Relaxed surfaces of GaMn3Co4 (Im-3m)

Miller indices refer to the conventional cell with roughly a = 5.7 Å. A slab's termination, or an adsorbate's site, needn't be the most stable one. Unless it was free, the lattice is the bulk crystal's, which may come from another functional.

A (110) slab with N added as an adsorbate (8 Co, 2 Ga, 6 Mn and 1 N atoms, net moment 25.6 μB), relaxed in RPBE with the first 8 atoms held:
17
Lattice="4.9934 0 0 -1.6645 4.7078 0 0 0 20.3956" pbc="T T F"
Ga 1.664 2.354 5.783
Mn 0 0 5.879
Co 2.497 0 5.992
Co -0.832 2.354 5.992
Co 0.832 1.177 7.929
Mn 3.329 1.177 7.929
Mn 0 3.531 7.929
Co 2.497 3.531 7.929
Ga 4.991 0.002 9.918
Mn 1.662 2.356 9.922
Co 2.494 0.002 10.03
Co 4.158 2.356 10.03
Co 0.943 1.344 11.96
Co 2.376 3.371 11.96
Mn 3.432 1.104 12.114
Mn -0.113 3.611 12.114
N 4.989 0.003 12.696

A (110) slab with N added as an adsorbate (8 Co, 2 Ga, 6 Mn and 1 N atoms, net moment 25.3 μB), relaxed in RPBE with the first 8 atoms held:
17
Lattice="4.9934 0 0 -1.6645 4.7078 0 0 0 20.3956" pbc="T T F"
Ga 1.664 2.354 5.783
Mn 0 0 5.879
Co 2.497 0 5.992
Co -0.832 2.354 5.992
Co 0.832 1.177 7.929
Mn 3.329 1.177 7.929
Mn 0 3.531 7.929
Co 2.497 3.531 7.929
Ga -1.663 4.707 9.867
Co -0.83 2.353 10.026
Mn 1.666 2.353 9.966
Co 0.834 4.706 10.026
Co 0.723 1.015 11.938
Co 2.613 3.687 11.938
Mn 3.234 1.244 12.125
Mn 0.102 3.459 12.125
N 1.668 2.351 12.656

A (110) slab (8 Co, 2 Ga and 6 Mn atoms, net moment 26.9 μB), relaxed in RPBE with the first 8 atoms held:
16
Lattice="4.9934 0 0 -1.6645 4.7078 0 0 0 20.3956" pbc="T T F"
Ga 1.664 2.354 5.783
Mn 0 0 5.879
Co 2.497 0 5.992
Co -0.832 2.354 5.992
Co 0.832 1.177 7.929
Mn 3.329 1.177 7.929
Mn 0 3.531 7.929
Co 2.497 3.531 7.929
Co -0.831 2.353 9.955
Mn 1.666 2.353 9.959
Ga -1.663 4.707 9.953
Co 0.833 4.707 9.955
Co 0.873 1.233 11.934
Co 2.458 3.474 11.934
Mn 3.358 1.157 12.011
Mn -0.026 3.55 12.011
